Relaxed structures from a DFT study of these cases:
- dicarbonyl(cyclopentadienyl)(ethyl)ruthenium adsorbed on amorphous Si3N4 with 4.3 NH2 and 4.3 NH per nm²
- the reaction RuCpEt(CO)2 → RuC9H10O2* (in which the surface's Si-N bond parts; RuCpEt(CO)2 = dicarbonyl(cyclopentadienyl)(ethyl)ruthenium) on amorphous Si3N4 with 4.3 NH2 and 4.3 NH per nm²
- the reaction N-H* + RuCpEt(CO)2 → N-RuEt(CO)2* + CpH (RuCpEt(CO)2 = dicarbonyl(cyclopentadienyl)(ethyl)ruthenium) on amorphous Si3N4 with 4.3 NH2 and 4.3 NH per nm²
- the reaction RuCpEt(CO)2 → Ru(C5H5)Et(CO)* + CO (RuCpEt(CO)2 = dicarbonyl(cyclopentadienyl)(ethyl)ruthenium) on amorphous Si3N4 with 4.3 NH2 and 4.3 NH per nm²
- the reaction N-H* + RuCpEt(CO)2 → N-Ru(C5H5)(CO)2* + C2H6 (RuCpEt(CO)2 = dicarbonyl(cyclopentadienyl)(ethyl)ruthenium) on amorphous Si3N4 with 4.3 NH2 and 4.3 NH per nm²

They can include metastable forms and reference structures, such as a clean host or a free molecule. Learned potentials proposed many of the starting structures, and made any amorphous part.

A slab (C9H38N46O2RuSi31), relaxed in r2SCAN+rVV10 with the first 39 atoms held:
127
Lattice="10.7284 0 0 0.5929 10.8538 0 0 0 30" pbc="T T F"
H 2.188 4.547 6
H 5.754 2.33 6.18
H 10.494 4.26 6.169
H 3.997 7.335 6.398
H 6.981 8.052 6.418
H 3.483 2.948 6.589
H 6.258 10.457 6.727
H 5.228 4.858 6.786
Si 1.007 4.578 6.898
H 1.956 8.568 7.009
H 10.335 1.802 7.178
N 3.734 6.919 7.282
Si 5.192 1.868 7.478
N 3.711 2.662 7.536
N 8.811 6.255 7.483
H 2.967 10.382 7.474
N 5.474 0.144 7.553
H 8.732 0.884 7.606
H 11.187 8.916 7.608
N 0.959 6.191 7.706
Si 7.428 7.49 7.714
N 8.138 0.096 7.828
Si 4.791 5.75 7.882
Si 2.231 7.385 7.867
N 10.335 8.554 8.019
N 1.193 3.546 8.276
Si 10.277 6.88 8.401
N 3.258 10.443 8.433
Si 10.619 2.415 8.501
N 6.178 6.616 8.522
Si 6.696 0.455 8.708
N 6.376 2.136 8.84
Si 2.89 3.427 8.774
Si 9.291 9.658 8.783
Si 8.696 4.95 8.914
N 7.897 8.588 8.904
N 9.094 3.269 8.985
N 3.942 4.813 9.137
N 2.371 7.853 9.543
Si 2.264 0.795 9.616
N 0.543 1.14 9.559
Si 3.485 9.26 9.628
Si 7.496 3.029 9.839
N 9.799 5.964 9.787
N 7.275 4.742 9.893
N 3.078 2.262 9.999
N 4.98 8.624 9.991
Si 6.637 8.92 10.036
Si 6.422 6.199 10.217
N 7.1 10.532 10.343
N 9.643 10.532 10.309
Si 3.917 5.093 10.823
N 3.432 10.559 10.808
Si 10.525 0.272 10.891
Si 1.967 7.066 11.099
N 7.018 7.598 11.111
N 5.01 6.28 11.247
N 2.294 5.343 11.274
Si 10.038 5.744 11.448
N 7.786 2.458 11.459
Si 8.427 10.343 11.505
Si 3.653 2.447 11.626
N 4.633 3.79 11.599
Si 4.714 7.944 11.609
N 0.97 9.681 11.586
N 10.525 4.111 11.817
N 0.386 7.052 11.757
N 3.04 7.997 12.132
N 4.743 1.268 12.244
N 10.48 1.354 12.268
Si 9.434 2.774 12.274
N 8.968 8.864 12.348
Si 4.382 10.705 12.264
Si 1.459 4.256 12.394
Si 10.642 8.579 12.407
Si 6.451 1.775 12.546
H 5.086 4.023 12.476
N 8.73 6.03 12.514
Si 7.927 7.517 12.543
N 2.223 2.694 12.588
N 5.25 9.273 12.6
Si 2.145 9.374 12.819
N 7.383 0.385 12.897
Si 1.266 1.395 13.232
H 8.581 5.332 13.235
N 2.947 10.832 13.315
H 5.871 9.147 13.394
H 7.874 10.673 13.728
N 6.195 2.857 13.844
N 9.007 3.209 13.903
N 0.859 8.83 13.854
N 1.552 4.958 13.968
N 7.071 7.691 14.043
H 1.075 5.841 14.097
H 6.911 3.47 14.2
H 6.348 7.019 14.271
H 8.581 2.458 14.435
H 5.37 2.78 14.416
H 9.836 3.496 14.416
H 3.39 6.962 14.355
H 0.96 8.197 14.633
H 1.315 4.328 14.725
N 0.776 1.798 14.842
H 7.68 7.781 14.848
H 10.68 1.295 15.146
C 3.82 7.04 15.344
H 1.504 1.615 15.524
H 4.377 9.187 15.495
C 4.363 8.204 15.943
H 2.071 9.846 15.985
H 3.643 4.946 16.101
C 3.968 5.96 16.275
O 10.612 6.457 16.417
C 0.907 6.892 16.737
H 10.48 9.395 16.708
C 1.889 9.574 17.026
Ru 2.573 7.532 17.208
C 4.828 7.867 17.244
H 10.391 0.109 17.334
C 4.588 6.467 17.44
C 11.179 9.884 17.392
H 2.576 10.149 17.654
H 5.303 8.535 17.945
H 4.833 5.905 18.328
H 10.928 9.57 18.407
C 2.061 7.607 18.983
O 1.767 7.643 20.096

A slab (C9H38N46O2RuSi31), relaxed in r2SCAN+rVV10 with the first 39 atoms held:
127
Lattice="10.7284 0 0 0.5929 10.8538 0 0 0 30" pbc="T T F"
H 2.188 4.547 6
H 5.754 2.33 6.18
H 10.494 4.26 6.169
H 3.997 7.335 6.398
H 6.981 8.052 6.418
H 3.483 2.948 6.589
H 6.258 10.457 6.727
H 5.228 4.858 6.786
Si 1.007 4.578 6.898
H 1.956 8.568 7.009
H 10.335 1.802 7.178
N 3.734 6.919 7.282
Si 5.192 1.868 7.478
N 3.711 2.662 7.536
N 8.811 6.255 7.483
H 2.967 10.382 7.474
N 5.474 0.144 7.553
H 8.732 0.884 7.606
H 11.187 8.916 7.608
N 0.959 6.191 7.706
Si 7.428 7.49 7.714
N 8.138 0.096 7.828
Si 4.791 5.75 7.882
Si 2.231 7.385 7.867
N 10.335 8.554 8.019
N 1.193 3.546 8.276
Si 10.277 6.88 8.401
N 3.258 10.443 8.433
Si 10.619 2.415 8.501
N 6.178 6.616 8.522
Si 6.696 0.455 8.708
N 6.376 2.136 8.84
Si 2.89 3.427 8.774
Si 9.291 9.658 8.783
Si 8.696 4.95 8.914
N 7.897 8.588 8.904
N 9.094 3.269 8.985
N 3.942 4.813 9.137
N 2.371 7.853 9.543
Si 2.232 0.798 9.612
N 0.517 1.113 9.588
Si 3.47 9.265 9.634
Si 7.502 3.029 9.836
N 9.792 5.981 9.786
N 7.27 4.738 9.883
N 3.065 2.258 9.994
N 4.982 8.689 10.026
Si 6.645 8.917 10.026
Si 6.401 6.185 10.204
N 7.128 10.532 10.331
N 9.714 10.436 10.357
Si 3.894 5.103 10.822
N 3.341 10.551 10.82
Si 10.547 0.241 11.011
Si 1.962 7.088 11.12
N 6.976 7.582 11.084
N 4.982 6.291 11.209
N 2.28 5.366 11.295
N 7.815 2.463 11.448
Si 10.021 5.765 11.443
Si 8.421 10.33 11.504
Si 3.658 2.468 11.612
N 4.636 3.811 11.585
Si 4.742 7.945 11.615
N 10.513 4.143 11.791
N 11.098 7.091 11.761
N 3.055 8.02 12.113
N 0.866 9.7 12.059
N 4.776 1.279 12.166
Si 4.402 10.735 12.219
N 10.531 1.412 12.284
Si 9.461 2.795 12.28
N 8.829 8.842 12.327
Si 1.426 4.263 12.401
Si 6.48 1.789 12.526
H 5.092 4.033 12.467
N 8.693 6.028 12.495
Si 10.476 8.499 12.525
N 2.245 2.734 12.59
Si 7.819 7.48 12.551
N 5.278 9.29 12.626
N 7.422 0.41 12.886
Si 2.289 9.367 12.948
H 8.579 5.33 13.223
N 2.443 0.036 13.314
Si 1.321 1.417 13.281
H 5.229 9.105 13.623
H 7.881 10.696 13.71
N 6.209 2.89 13.804
N 9.072 3.232 13.914
N 1.261 4.815 14.018
N 6.972 7.409 14.041
H 6.996 3.382 14.203
H 0.836 5.713 14.21
H 9.802 3.794 14.346
N 10.561 8.214 14.274
H 5.451 2.729 14.449
H 8.827 2.471 14.535
O 1.984 8.742 14.473
H 2.044 4.684 14.643
H 7.055 6.582 14.612
H 6.807 8.218 14.616
H 9.716 7.92 14.746
N 0.864 1.543 14.922
C 0.907 8.257 15.081
H 0.398 2.373 15.255
H 2.803 6.457 15.417
H 1.582 1.26 15.574
O 9.744 5.615 16.413
C 2.703 6.596 16.496
C 10.541 6.438 16.656
H 3.548 7.232 16.784
H 1.965 4.597 16.941
H 3.729 4.737 17.017
Ru 0.99 7.786 16.972
H 11.134 10.717 16.988
C 2.786 5.263 17.223
H 2.979 9.993 17.328
C 0.763 9.959 17.67
C 2.128 9.571 17.839
H 2.719 5.391 18.307
C 10.696 9.166 18.531
H 9.624 9.221 18.638
C 2.159 8.537 18.821
H 3.041 8.018 19.163
C 0.837 8.284 19.249
H 0.535 7.555 19.984

A slab (C9H38N46O2RuSi31), relaxed in r2SCAN+rVV10 with the first 39 atoms held:
127
Lattice="10.7284 0 0 0.5929 10.8538 0 0 0 30" pbc="T T F"
H 2.188 4.547 6
H 5.754 2.33 6.18
H 10.494 4.26 6.169
H 3.997 7.335 6.398
H 6.981 8.052 6.418
H 3.483 2.948 6.589
H 6.258 10.457 6.727
H 5.228 4.858 6.786
Si 1.007 4.578 6.898
H 1.956 8.568 7.009
H 10.335 1.802 7.178
N 3.734 6.919 7.282
Si 5.192 1.868 7.478
N 3.711 2.662 7.536
N 8.811 6.255 7.483
H 2.967 10.382 7.474
N 5.474 0.144 7.553
H 8.732 0.884 7.606
H 11.187 8.916 7.608
N 0.959 6.191 7.706
Si 7.428 7.49 7.714
N 8.138 0.096 7.828
Si 4.791 5.75 7.882
Si 2.231 7.385 7.867
N 10.335 8.554 8.019
N 1.193 3.546 8.276
Si 10.277 6.88 8.401
N 3.258 10.443 8.433
Si 10.619 2.415 8.501
N 6.178 6.616 8.522
Si 6.696 0.455 8.708
N 6.376 2.136 8.84
Si 2.89 3.427 8.774
Si 9.291 9.658 8.783
Si 8.696 4.95 8.914
N 7.897 8.588 8.904
N 9.094 3.269 8.985
N 3.942 4.813 9.137
N 2.371 7.853 9.543
Si 2.26 0.794 9.619
N 0.538 1.136 9.56
Si 3.487 9.26 9.627
Si 7.497 3.03 9.838
N 9.8 5.965 9.785
N 7.272 4.74 9.887
N 3.068 2.265 10.007
N 4.98 8.623 9.997
Si 6.638 8.918 10.037
Si 6.424 6.198 10.215
N 7.098 10.531 10.345
N 9.641 10.52 10.314
Si 3.918 5.093 10.823
N 3.429 10.556 10.808
Si 10.519 0.27 10.895
Si 1.965 7.062 11.098
N 7.03 7.592 11.101
N 5.013 6.278 11.247
N 2.292 5.34 11.267
Si 10.037 5.74 11.443
N 7.789 2.466 11.458
Si 8.421 10.336 11.51
Si 3.647 2.449 11.635
N 4.627 3.792 11.604
Si 4.712 7.94 11.613
N 0.961 9.678 11.598
N 10.53 4.112 11.81
N 11.112 7.048 11.764
N 3.039 7.986 12.141
N 4.741 1.271 12.248
N 10.478 1.354 12.269
Si 9.435 2.778 12.277
Si 4.382 10.707 12.265
Si 1.45 4.259 12.399
Si 10.636 8.574 12.416
N 8.958 8.86 12.372
Si 6.454 1.777 12.545
H 5.101 4.013 12.474
N 8.713 6.008 12.493
Si 7.924 7.501 12.539
N 2.222 2.701 12.611
N 5.257 9.274 12.593
Si 2.145 9.367 12.815
N 7.381 0.386 12.89
Si 1.261 1.393 13.239
H 8.617 5.333 13.244
N 2.942 10.827 13.309
H 5.81 9.133 13.431
N 6.211 2.879 13.828
H 7.947 10.723 13.755
N 9.033 3.231 13.909
N 0.864 8.814 13.867
N 1.426 4.958 13.98
H 1.455 5.966 14.031
N 7.051 7.611 14.04
H 6.971 3.441 14.182
H 6.567 6.77 14.33
H 9.882 3.547 14.375
H 8.663 2.467 14.464
H 5.433 2.763 14.457
H 0.962 8.132 14.605
H 2.051 4.548 14.659
N 0.749 1.768 14.839
H 7.612 7.951 14.811
H 4.159 8.229 14.914
H 10.708 1.215 15.189
H 1.483 1.813 15.532
H 2.32 9.985 15.744
C 3.94 8.48 15.942
O 7.799 10.291 15.919
O 3.905 2.182 16.122
C 6.717 10.271 16.329
C 2.966 9.404 16.386
C 4.122 1.101 16.472
Ru 5.005 10.219 17.011
H 5.398 7.227 17.101
C 4.605 7.959 17.1
C 3.016 9.459 17.815
C 4.024 8.553 18.246
H 2.383 10.058 18.451
H 5.625 1.117 18.72
H 7.813 10.056 18.831
C 5.242 0.106 18.859
H 4.318 8.375 19.269
H 4.382 0.179 19.529
C 6.917 10.075 19.455
H 6.59 9.041 19.579
H 7.219 10.44 20.445

A slab (C9H38N46O2RuSi31), relaxed in r2SCAN+rVV10 with the first 39 atoms held:
127
Lattice="10.7284 0 0 0.5929 10.8538 0 0 0 30" pbc="T T F"
H 2.188 4.547 6
H 5.754 2.33 6.18
H 10.494 4.26 6.169
H 3.997 7.335 6.398
H 6.981 8.052 6.418
H 3.483 2.948 6.589
H 6.258 10.457 6.727
H 5.228 4.858 6.786
Si 1.007 4.578 6.898
H 1.956 8.568 7.009
H 10.335 1.802 7.178
N 3.734 6.919 7.282
Si 5.192 1.868 7.478
N 3.711 2.662 7.536
N 8.811 6.255 7.483
H 2.967 10.382 7.474
N 5.474 0.144 7.553
H 8.732 0.884 7.606
H 11.187 8.916 7.608
N 0.959 6.191 7.706
Si 7.428 7.49 7.714
N 8.138 0.096 7.828
Si 4.791 5.75 7.882
Si 2.231 7.385 7.867
N 10.335 8.554 8.019
N 1.193 3.546 8.276
Si 10.277 6.88 8.401
N 3.258 10.443 8.433
Si 10.619 2.415 8.501
N 6.178 6.616 8.522
Si 6.696 0.455 8.708
N 6.376 2.136 8.84
Si 2.89 3.427 8.774
Si 9.291 9.658 8.783
Si 8.696 4.95 8.914
N 7.897 8.588 8.904
N 9.094 3.269 8.985
N 3.942 4.813 9.137
N 2.371 7.853 9.543
Si 2.263 0.795 9.616
N 0.542 1.14 9.56
Si 3.485 9.26 9.628
Si 7.496 3.029 9.839
N 9.799 5.964 9.787
N 7.275 4.741 9.893
N 3.077 2.262 9.999
N 4.98 8.623 9.99
Si 6.637 8.92 10.036
Si 6.422 6.199 10.217
N 7.101 10.532 10.344
N 9.645 10.53 10.31
Si 3.917 5.094 10.823
N 3.431 10.559 10.806
Si 10.526 0.27 10.893
Si 1.967 7.067 11.101
N 7.019 7.597 11.109
N 5.01 6.28 11.247
N 2.295 5.344 11.276
Si 10.038 5.743 11.448
N 7.787 2.457 11.459
Si 8.428 10.341 11.505
Si 3.653 2.447 11.625
N 4.634 3.791 11.598
Si 4.713 7.944 11.609
N 0.97 9.68 11.591
N 10.525 4.109 11.816
N 0.385 7.051 11.76
N 3.04 7.997 12.135
N 4.744 1.269 12.242
N 10.482 1.353 12.269
Si 9.435 2.772 12.275
Si 4.382 10.706 12.26
Si 1.458 4.255 12.393
Si 10.643 8.578 12.414
N 8.968 8.863 12.352
Si 6.452 1.774 12.544
H 5.089 4.022 12.474
N 8.729 6.028 12.513
Si 7.926 7.515 12.543
N 2.225 2.695 12.588
N 5.253 9.275 12.594
Si 2.145 9.373 12.825
N 7.383 0.384 12.896
Si 1.268 1.395 13.234
H 8.578 5.328 13.232
N 2.95 10.831 13.315
H 5.875 9.15 13.387
H 7.877 10.674 13.729
N 6.196 2.858 13.84
N 9.008 3.205 13.904
N 0.861 8.826 13.861
N 1.545 4.955 13.969
N 7.065 7.688 14.04
H 1.058 5.832 14.101
H 6.917 3.466 14.197
H 6.34 7.016 14.265
H 8.586 2.448 14.431
H 5.373 2.782 14.413
H 9.84 3.482 14.416
H 3.37 6.73 14.381
H 0.977 8.189 14.636
H 1.313 4.319 14.723
N 0.783 1.807 14.842
H 7.669 7.783 14.847
H 10.718 1.271 15.175
H 4.15 9.178 15.193
C 3.806 6.983 15.337
H 1.528 1.668 15.516
C 4.216 8.266 15.769
H 3.834 5.006 16.386
C 4.047 6.063 16.41
O 10.634 6.214 16.568
C 0.906 6.745 16.797
Ru 2.507 7.605 17.125
C 4.72 8.151 17.107
C 1.634 9.228 17.261
O 1.116 10.256 17.325
C 4.623 6.784 17.486
H 5.125 8.951 17.706
H 4.9 6.374 18.444
C 2.133 7.289 19.226
H 2.414 6.249 19.414
H 1.066 7.371 19.431
H 3.987 8.165 19.976
H 2.624 9.276 19.959
C 2.908 8.235 20.126
H 2.714 8.012 21.183

A slab (C9H38N46O2RuSi31), relaxed in r2SCAN+rVV10 with the first 39 atoms held:
127
Lattice="10.7284 0 0 0.5929 10.8538 0 0 0 30" pbc="T T F"
H 2.188 4.547 6
H 5.754 2.33 6.18
H 10.494 4.26 6.169
H 3.997 7.335 6.398
H 6.981 8.052 6.418
H 3.483 2.948 6.589
H 6.258 10.457 6.727
H 5.228 4.858 6.786
Si 1.007 4.578 6.898
H 1.956 8.568 7.009
H 10.335 1.802 7.178
N 3.734 6.919 7.282
Si 5.192 1.868 7.478
N 3.711 2.662 7.536
N 8.811 6.255 7.483
H 2.967 10.382 7.474
N 5.474 0.144 7.553
H 8.732 0.884 7.606
H 11.187 8.916 7.608
N 0.959 6.191 7.706
Si 7.428 7.49 7.714
N 8.138 0.096 7.828
Si 4.791 5.75 7.882
Si 2.231 7.385 7.867
N 10.335 8.554 8.019
N 1.193 3.546 8.276
Si 10.277 6.88 8.401
N 3.258 10.443 8.433
Si 10.619 2.415 8.501
N 6.178 6.616 8.522
Si 6.696 0.455 8.708
N 6.376 2.136 8.84
Si 2.89 3.427 8.774
Si 9.291 9.658 8.783
Si 8.696 4.95 8.914
N 7.897 8.588 8.904
N 9.094 3.269 8.985
N 3.942 4.813 9.137
N 2.371 7.853 9.543
Si 2.261 0.794 9.619
N 0.538 1.136 9.56
Si 3.487 9.26 9.627
Si 7.497 3.03 9.838
N 9.8 5.965 9.785
N 7.273 4.741 9.887
N 3.068 2.265 10.007
N 4.98 8.623 9.997
Si 6.638 8.918 10.037
Si 6.424 6.198 10.215
N 7.098 10.531 10.345
N 9.641 10.52 10.314
Si 3.918 5.093 10.823
N 3.43 10.555 10.808
Si 10.52 0.271 10.895
Si 1.965 7.061 11.099
N 7.03 7.592 11.101
N 5.013 6.278 11.247
N 2.292 5.339 11.267
Si 10.037 5.74 11.442
N 7.789 2.467 11.458
Si 8.421 10.336 11.51
Si 3.647 2.449 11.635
N 4.628 3.791 11.604
Si 4.712 7.939 11.614
N 0.961 9.679 11.598
N 10.53 4.112 11.81
N 11.112 7.048 11.765
N 3.039 7.987 12.141
N 4.741 1.271 12.247
N 10.479 1.355 12.27
Si 9.435 2.779 12.278
Si 4.382 10.707 12.265
Si 1.449 4.259 12.4
Si 10.636 8.574 12.416
N 8.958 8.86 12.371
Si 6.455 1.777 12.544
H 5.102 4.014 12.473
N 8.712 6.007 12.492
Si 7.925 7.501 12.539
N 2.223 2.702 12.612
N 5.256 9.274 12.594
Si 2.146 9.368 12.815
N 7.381 0.385 12.889
Si 1.262 1.394 13.24
H 8.617 5.332 13.244
N 2.942 10.827 13.308
H 5.811 9.134 13.43
N 6.211 2.878 13.828
H 7.951 10.725 13.756
N 9.032 3.236 13.908
N 0.864 8.816 13.866
N 1.42 4.953 13.982
H 1.417 5.963 14.032
N 7.056 7.611 14.043
H 6.969 3.442 14.182
H 6.59 6.762 14.342
H 9.882 3.548 14.374
H 8.662 2.472 14.464
H 5.43 2.765 14.455
H 2.074 4.568 14.648
H 0.963 8.136 14.606
N 0.75 1.77 14.839
H 7.615 7.968 14.808
H 4.165 8.244 14.922
H 10.717 1.209 15.197
H 1.484 1.836 15.53
H 2.325 10.004 15.739
C 3.941 8.496 15.949
O 7.789 10.291 15.912
O 3.898 2.204 16.157
C 6.71 10.282 16.329
C 2.964 9.422 16.386
C 4.118 1.121 16.496
Ru 5.001 10.234 17.02
H 5.389 7.241 17.119
C 4.597 7.975 17.112
C 3.005 9.478 17.815
C 4.009 8.571 18.254
H 2.369 10.078 18.447
H 5.645 1.114 18.732
H 7.816 10.04 18.831
C 5.253 0.106 18.869
H 4.297 8.394 19.278
H 4.397 0.184 19.543
C 6.922 10.062 19.457
H 6.586 9.029 19.573
H 7.229 10.417 20.448

A slab (C9H38N46O2RuSi31), relaxed in r2SCAN+rVV10 with the first 39 atoms held:
127
Lattice="10.7284 0 0 0.5929 10.8538 0 0 0 30" pbc="T T F"
H 2.188 4.547 6
H 5.754 2.33 6.18
H 10.494 4.26 6.169
H 3.997 7.335 6.398
H 6.981 8.052 6.418
H 3.483 2.948 6.589
H 6.258 10.457 6.727
H 5.228 4.858 6.786
Si 1.007 4.578 6.898
H 1.956 8.568 7.009
H 10.335 1.802 7.178
N 3.734 6.919 7.282
Si 5.192 1.868 7.478
N 3.711 2.662 7.536
N 8.811 6.255 7.483
H 2.967 10.382 7.474
N 5.474 0.144 7.553
H 8.732 0.884 7.606
H 11.187 8.916 7.608
N 0.959 6.191 7.706
Si 7.428 7.49 7.714
N 8.138 0.096 7.828
Si 4.791 5.75 7.882
Si 2.231 7.385 7.867
N 10.335 8.554 8.019
N 1.193 3.546 8.276
Si 10.277 6.88 8.401
N 3.258 10.443 8.433
Si 10.619 2.415 8.501
N 6.178 6.616 8.522
Si 6.696 0.455 8.708
N 6.376 2.136 8.84
Si 2.89 3.427 8.774
Si 9.291 9.658 8.783
Si 8.696 4.95 8.914
N 7.897 8.588 8.904
N 9.094 3.269 8.985
N 3.942 4.813 9.137
N 2.371 7.853 9.543
Si 2.238 0.798 9.611
N 0.524 1.128 9.598
Si 3.462 9.264 9.636
Si 7.497 3.031 9.844
N 9.802 5.98 9.799
N 7.273 4.747 9.889
N 3.072 2.257 9.991
N 4.973 8.669 9.955
Si 6.618 8.94 9.986
Si 6.38 6.182 10.204
N 7.116 10.541 10.318
N 9.708 10.474 10.327
Si 3.893 5.086 10.82
N 3.342 10.553 10.819
Si 10.547 0.24 10.993
Si 2.002 7.095 11.125
N 6.853 7.638 11.133
N 4.971 6.273 11.202
N 2.282 5.365 11.277
N 7.797 2.465 11.462
Si 10.054 5.757 11.464
Si 8.422 10.306 11.463
Si 3.652 2.456 11.612
N 4.635 3.795 11.592
Si 4.832 7.952 11.592
N 10.533 4.132 11.846
N 0.418 7.066 11.815
N 0.888 9.679 11.979
N 3.118 8.042 12.087
N 4.751 1.261 12.178
N 8.856 8.785 12.163
Si 4.356 10.729 12.247
N 10.486 1.378 12.307
Si 9.443 2.796 12.291
Si 1.475 4.29 12.428
Si 6.452 1.752 12.524
H 5.055 4.031 12.486
N 8.704 6.033 12.486
Si 7.826 7.472 12.532
Si 10.487 8.5 12.474
N 2.233 2.721 12.579
N 5.239 9.306 12.658
N 7.294 0.288 12.85
Si 2.288 9.337 12.921
H 6.194 9.592 12.861
H 8.515 5.291 13.154
N 2.379 0.031 13.318
Si 1.291 1.435 13.252
H 7.602 0.019 13.775
N 6.203 2.818 13.827
N 9.007 3.224 13.919
N 1.612 5.003 13.975
N 7.023 7.479 14.032
H 1.384 5.975 14.127
H 6.944 3.399 14.188
N 10.41 8.485 14.245
H 6.214 8.03 14.272
H 9.842 3.533 14.41
O 1.875 8.611 14.369
H 8.628 2.462 14.475
H 5.456 2.645 14.48
H 7.219 6.76 14.709
H 9.499 8.569 14.676
N 0.833 1.895 14.85
H 1.415 4.437 14.787
C 0.715 8.772 15.047
H 0.125 1.306 15.278
H 1.628 1.898 15.48
O 8.403 0.081 16.045
H 3.33 10.463 16.105
C 9.923 10.339 16.445
H 9.512 7.465 16.481
Ru 0.677 9.395 16.886
H 3.293 7.935 17.02
C 2.835 10.125 17.004
C 10.161 7.711 17.328
H 10.846 6.863 17.44
C 2.81 8.781 17.484
H 1.287 1.121 17.82
C 1.462 0.058 17.892
H 8.594 8.696 18.465
C 9.317 7.885 18.58
C 2.028 8.756 18.669
H 8.754 6.972 18.817
C 1.561 10.065 18.935
H 1.8 7.876 19.252
H 9.927 8.123 19.454
H 0.951 10.37 19.769

A slab (C4H32N46O2RuSi31), relaxed in r2SCAN+rVV10 with the first 39 atoms held:
116
Lattice="10.7284 0 0 0.5929 10.8538 0 0 0 30" pbc="T T F"
H 2.188 4.547 6
H 5.754 2.33 6.18
H 10.494 4.26 6.169
H 3.997 7.335 6.398
H 6.981 8.052 6.418
H 3.483 2.948 6.589
H 6.258 10.457 6.727
H 5.228 4.858 6.786
Si 1.007 4.578 6.898
H 1.956 8.568 7.009
H 10.335 1.802 7.178
N 3.734 6.919 7.282
Si 5.192 1.868 7.478
N 3.711 2.662 7.536
N 8.811 6.255 7.483
H 2.967 10.382 7.474
N 5.474 0.144 7.553
H 8.732 0.884 7.606
H 11.187 8.916 7.608
N 0.959 6.191 7.706
Si 7.428 7.49 7.714
N 8.138 0.096 7.828
Si 4.791 5.75 7.882
Si 2.231 7.385 7.867
N 10.335 8.554 8.019
N 1.193 3.546 8.276
Si 10.277 6.88 8.401
N 3.258 10.443 8.433
Si 10.619 2.415 8.501
N 6.178 6.616 8.522
Si 6.696 0.455 8.708
N 6.376 2.136 8.84
Si 2.89 3.427 8.774
Si 9.291 9.658 8.783
Si 8.696 4.95 8.914
N 7.897 8.588 8.904
N 9.094 3.269 8.985
N 3.942 4.813 9.137
N 2.371 7.853 9.543
N 0.542 1.134 9.546
Si 2.266 0.797 9.613
Si 3.488 9.258 9.624
Si 7.5 3.029 9.837
N 9.8 5.969 9.787
N 7.274 4.739 9.891
N 3.06 2.272 10.016
N 4.98 8.619 9.995
Si 6.639 8.914 10.04
Si 6.426 6.2 10.216
N 7.095 10.53 10.344
N 9.633 10.53 10.31
Si 3.914 5.096 10.827
N 3.447 10.561 10.795
Si 10.527 0.255 10.869
Si 1.961 7.067 11.107
N 7.045 7.586 11.094
N 5.012 6.282 11.247
N 2.291 5.341 11.29
Si 10.033 5.755 11.447
N 7.799 2.466 11.461
N 0.983 9.661 11.536
Si 8.42 10.34 11.511
Si 3.641 2.453 11.645
N 4.615 3.798 11.619
Si 4.698 7.942 11.612
N 10.516 4.117 11.803
N 11.112 7.059 11.779
N 3.033 7.991 12.145
N 4.75 1.279 12.245
N 10.49 1.345 12.245
Si 4.408 10.704 12.239
Si 9.448 2.766 12.27
Si 1.426 4.254 12.404
Si 10.65 8.593 12.433
N 8.964 8.869 12.377
Si 6.462 1.788 12.542
H 5.094 4.012 12.49
N 8.725 6.028 12.512
Si 7.918 7.515 12.546
N 2.206 2.698 12.632
N 5.282 9.274 12.569
Si 2.146 9.381 12.804
N 7.386 0.396 12.897
Si 1.271 1.339 13.207
H 8.569 5.334 13.231
N 2.977 10.824 13.283
H 5.754 9.106 13.452
H 7.833 10.68 13.718
N 6.22 2.921 13.807
N 9.108 3.197 13.92
N 0.87 8.893 13.882
N 1.303 4.876 14.018
N 7.01 7.625 14.022
H 1.019 5.847 14.102
H 7.029 3.408 14.168
H 6.359 6.871 14.208
H 9.857 3.737 14.345
H 5.558 2.677 14.529
H 8.753 2.491 14.551
H 2.124 4.735 14.593
N 0.762 1.273 14.882
H 7.571 7.771 14.852
H 9.666 7.679 15.043
H 10.835 1.978 15.195
H 1.558 1.272 15.51
Ru 10.958 9.901 15.5
C 8.922 0.076 15.857
O 7.964 0.705 16.046
C 10.031 8.089 15.992
H 10.861 7.442 16.295
H 8.107 8.749 16.782
C 8.944 8.098 17.05
H 8.539 7.091 17.21
C 0.627 10.201 17.26
H 9.318 8.449 18.014
O 0.959 10.372 18.353
